Relaxed structures: Fm-3m CaTe(100) on I4/mcm KInTe2(211)

8 cells of CaTe(100) on 2 of KInTe2(211), with [010] along [11-3]; the film is strained by +0.1% and −1.3% in the plane and +0.4% along its normal. The learned potential PET-MAD placed the film on the substrate, for up to three pairs of terminations. DFT then relaxed up to 6 Å on each side of the interface, with the rest of the substrate held and the rest of the film rigid, and the same atoms of each slab alone.

The interface (48 Ca, 28 In, 28 K and 104 Te atoms), relaxed in r2SCAN+rVV10:
208
Lattice="5.6729 11.2276 0 -8.5559 11.2276 0 0 0 56" pbc="T T F"
K -1.763 10.791 7.575
K 5.352 10.791 7.575
Te -5.593 15.774 7.739
Te 1.522 15.774 7.739
In -1.501 5.2 8.146
Te -0.33 7.585 8.13
In -2.943 16.428 8.146
Te -1.772 18.812 8.13
Te -5.434 11.004 8.165
Te 1.68 11.004 8.165
Te -0.379 2.767 8.906
Te -1.821 13.995 8.906
In -4.62 13.526 9.124
In 2.495 13.526 9.124
K -3.867 7.966 9.187
K 3.248 7.966 9.187
In -6.408 10.856 10.842
In 0.706 10.856 10.842
K 1.35 5.335 10.862
K -0.091 16.563 10.862
Te -2.091 10.507 11.127
Te 5.023 10.507 11.127
Te -2.177 5.758 11.601
Te -3.619 16.986 11.601
Te -5.516 13.352 11.793
Te 1.598 13.352 11.793
Te -5.54 8.619 12.308
Te 1.574 8.619 12.308
K -0.496 2.618 12.558
In -1.217 8.231 12.558
K -1.938 13.845 12.558
In -2.658 19.459 12.558
In -3.108 5.592 14.265
K -3.829 11.206 14.265
K 3.286 11.206 14.265
In -4.549 16.82 14.265
Te 1.216 5.205 14.515
Te -0.226 16.432 14.515
Te -7.386 11.692 15.016
Te -0.271 11.692 15.016
Te -2.162 8.081 15.22
Te -3.604 19.309 15.22
Te -2.208 3.34 15.721
Te -3.649 14.568 15.721
K -5.719 8.567 15.971
K 1.395 8.567 15.971
In -6.44 14.181 15.971
In 0.674 14.181 15.971
K -0.496 5.928 17.677
In -8.331 11.541 17.677
In -1.217 11.541 17.677
K -1.938 17.155 17.677
Te -4.008 11.154 17.928
Te 3.107 11.154 17.928
Te -4.053 6.413 18.429
Te 3.061 6.413 18.429
Te 1.17 2.803 18.633
Te -0.271 14.03 18.633
Te -0.317 9.289 19.133
Te -1.758 20.517 19.133
K -2.387 3.288 19.384
In -3.108 8.902 19.384
In 4.007 8.902 19.384
K -3.829 14.516 19.384
In 2.116 6.263 21.09
K -5.719 11.877 21.09
K 1.395 11.877 21.09
In 0.674 17.49 21.09
Te -0.675 5.875 21.341
Te -2.117 17.103 21.341
Te -0.721 1.135 21.841
Te -2.162 12.362 21.841
Te -4.053 8.752 22.046
Te 3.061 8.752 22.046
Te -5.54 15.238 22.546
Te 1.574 15.238 22.546
In 0.225 3.623 22.797
K -0.496 9.237 22.797
In -1.217 14.851 22.797
K -1.938 20.465 22.797
K -2.387 6.598 24.503
In -3.108 12.212 24.503
In 4.007 12.212 24.503
K -3.829 17.826 24.503
Te -5.898 11.825 24.753
Te 1.216 11.825 24.753
Te 1.265 6.992 25.276
Te -0.364 18.366 25.288
Te -0.714 3.467 25.442
Te -2.118 14.683 25.468
Te -2.253 9.906 25.892
Te 4.873 9.926 25.914
In 2.077 9.535 26.205
In -5.054 9.602 26.225
K 1.447 15.15 26.186
K -5.564 15.037 26.393
K -0.436 12.352 27.79
K 0.64 1.288 27.876
Te -2.441 6.582 28.015
In 0.371 6.787 27.958
In -1.341 18.327 27.954
Te -3.926 17.397 28.646
Te 1.229 9.313 28.897
Te -6.087 9.615 28.863
Te 2.686 13.087 28.988
Te -3.55 12.845 29.124
Te 0.153 16.348 29.212
Te 0.979 4.389 29.346
K -2.487 9.645 29.39
K 4.619 9.683 29.414
In -1.872 4.293 29.504
In -2.351 15.213 29.643
Te -2.635 5.129 32.249
Ca 1.654 13.468 32.159
Ca 0.066 17.792 32.258
Te 0.011 10.811 32.374
Te 4.517 12.122 32.419
Ca -2.857 12.23 32.4
Te -2.763 19.278 32.383
Ca 0.258 3.798 32.532
Te 1.525 6.688 32.545
Te -4.08 9.313 32.468
Te -5.599 13.638 32.547
Te -1.43 15.005 32.472
Ca -4.279 16.519 32.536
Ca -6.886 10.786 32.587
Ca -1.252 7.98 32.697
Ca 2.866 9.44 32.674
Te 1.525 13.603 35.498
Te 0.121 17.775 35.533
Ca -2.731 5.136 35.646
Ca -4.15 9.374 35.645
Ca 0.08 10.829 35.609
Te -2.75 12.193 35.635
Ca 4.395 12.206 35.611
Ca -2.723 19.22 35.604
Te 0.111 3.79 35.666
Ca 1.554 6.59 35.68
Te -1.314 7.963 35.715
Te 2.954 9.417 35.711
Te -6.981 10.784 35.684
Ca -5.58 13.611 35.662
Ca -1.336 14.991 35.667
Te -4.156 16.432 35.661
Ca 0.125 3.776 38.822
Te -2.723 5.18 38.822
Te 1.543 6.583 38.822
Ca -1.305 7.987 38.822
Te -4.153 9.39 38.822
Ca 2.962 9.39 38.822
Ca -7.001 10.793 38.822
Te 0.113 10.793 38.822
Ca -2.735 12.197 38.822
Te 4.38 12.197 38.822
Te -5.583 13.6 38.822
Ca 1.532 13.6 38.822
Te -1.316 15.004 38.822
Ca -4.165 16.407 38.822
Ca 0.102 17.811 38.822
Te -2.746 19.214 38.822
Te 0.125 3.776 42.016
Ca -2.723 5.18 42.016
Ca 1.543 6.583 42.016
Te -1.305 7.987 42.016
Ca -4.153 9.39 42.016
Te 2.962 9.39 42.016
Te -7.001 10.793 42.016
Ca 0.113 10.793 42.016
Te -2.735 12.197 42.016
Ca 4.38 12.197 42.016
Ca -5.583 13.6 42.016
Te 1.532 13.6 42.016
Ca -1.316 15.004 42.016
Te -4.165 16.407 42.016
Te 0.102 17.811 42.016
Ca -2.746 19.214 42.016
Ca 0.133 3.777 45.228
Te -2.718 5.18 45.175
Te 1.548 6.583 45.175
Ca -1.296 7.987 45.228
Te -4.148 9.39 45.175
Ca 2.97 9.39 45.228
Ca -6.993 10.794 45.228
Te 0.119 10.794 45.175
Ca -2.726 12.197 45.228
Te 4.385 12.197 45.175
Te -5.578 13.601 45.175
Ca 1.54 13.601 45.228
Te -1.311 15.004 45.175
Ca -4.156 16.408 45.228
Ca 0.11 17.811 45.228
Te -2.741 19.214 45.175
Ca -2.716 5.178 48.272
Ca 1.55 6.582 48.272
Ca -4.146 9.389 48.272
Ca 0.12 10.792 48.272
Ca 4.386 12.195 48.272
Ca -5.576 13.599 48.272
Ca -1.31 15.002 48.272
Ca -2.74 19.213 48.272
Te 0.131 3.775 48.442
Te -1.299 7.985 48.442
Te 2.967 9.389 48.442
Te -6.995 10.792 48.442
Te -2.729 12.196 48.442
Te 1.538 13.599 48.442
Te -4.159 16.406 48.442
Te 0.108 17.809 48.442

The strained slab of Fm-3m CaTe(100) alone (48 Ca and 48 Te atoms), relaxed in r2SCAN+rVV10:
96
Lattice="5.6729 11.2276 0 -8.5559 11.2276 0 0 0 30.24" pbc="T T F"
Te -2.723 5.177 7.095
Te 1.543 6.585 7.1
Te -4.154 9.392 7.102
Te 0.113 10.794 7.1
Te 4.379 12.197 7.1
Te -5.584 13.601 7.101
Te -1.317 15.004 7.1
Te -2.749 19.215 7.1
Ca 0.128 3.775 7.272
Ca -1.305 7.985 7.272
Ca 2.962 9.389 7.272
Ca -7.001 10.794 7.272
Ca -2.735 12.196 7.272
Ca 1.533 13.599 7.272
Ca -4.165 16.407 7.273
Ca 0.102 17.812 7.275
Ca -2.723 5.179 10.306
Ca 1.544 6.584 10.309
Ca -4.154 9.389 10.309
Ca 0.113 10.793 10.309
Ca 4.38 12.197 10.309
Ca -5.585 13.601 10.31
Ca -1.317 15.002 10.31
Ca -2.745 19.213 10.309
Te 0.122 3.776 10.366
Te -1.306 7.987 10.366
Te 2.961 9.39 10.365
Te -7.002 10.793 10.365
Te -2.738 12.196 10.365
Te 1.531 13.601 10.365
Te -4.166 16.407 10.366
Te 0.101 17.81 10.366
Ca 0.121 3.778 13.525
Te -2.727 5.181 13.525
Te 1.539 6.585 13.525
Ca -1.309 7.988 13.525
Te -4.157 9.392 13.525
Ca 2.957 9.392 13.525
Ca -7.005 10.795 13.525
Te 0.109 10.795 13.525
Ca -2.739 12.198 13.525
Te 4.376 12.198 13.525
Te -5.587 13.602 13.525
Ca 1.528 13.602 13.525
Te -1.32 15.005 13.525
Ca -4.169 16.409 13.525
Ca 0.098 17.812 13.525
Te -2.75 19.216 13.525
Te 0.121 3.778 16.719
Ca -2.727 5.181 16.719
Ca 1.539 6.585 16.719
Te -1.309 7.988 16.719
Ca -4.157 9.392 16.719
Te 2.957 9.392 16.719
Te -7.005 10.795 16.719
Ca 0.109 10.795 16.719
Te -2.739 12.198 16.719
Ca 4.376 12.198 16.719
Ca -5.587 13.602 16.719
Te 1.528 13.602 16.719
Ca -1.32 15.005 16.719
Te -4.169 16.409 16.719
Te 0.098 17.812 16.719
Ca -2.75 19.216 16.719
Ca 0.129 3.778 19.931
Te -2.722 5.181 19.878
Te 1.544 6.585 19.878
Ca -1.301 7.989 19.931
Te -4.152 9.392 19.878
Ca 2.966 9.392 19.931
Ca -6.997 10.795 19.931
Te 0.114 10.795 19.878
Ca -2.731 12.199 19.931
Te 4.381 12.199 19.878
Te -5.582 13.602 19.878
Ca 1.536 13.602 19.931
Te -1.315 15.006 19.878
Ca -4.16 16.409 19.931
Ca 0.106 17.813 19.931
Te -2.745 19.216 19.878
Ca -2.721 5.18 22.975
Ca 1.546 6.583 22.975
Ca -4.15 9.39 22.975
Ca 0.116 10.794 22.975
Ca 4.382 12.197 22.975
Ca -5.58 13.601 22.975
Ca -1.314 15.004 22.975
Ca -2.744 19.214 22.975
Te 0.127 3.777 23.145
Te -1.303 7.987 23.145
Te 2.963 9.39 23.145
Te -6.999 10.794 23.145
Te -2.733 12.197 23.145
Te 1.534 13.601 23.145
Te -4.163 16.408 23.145
Te 0.104 17.811 23.145
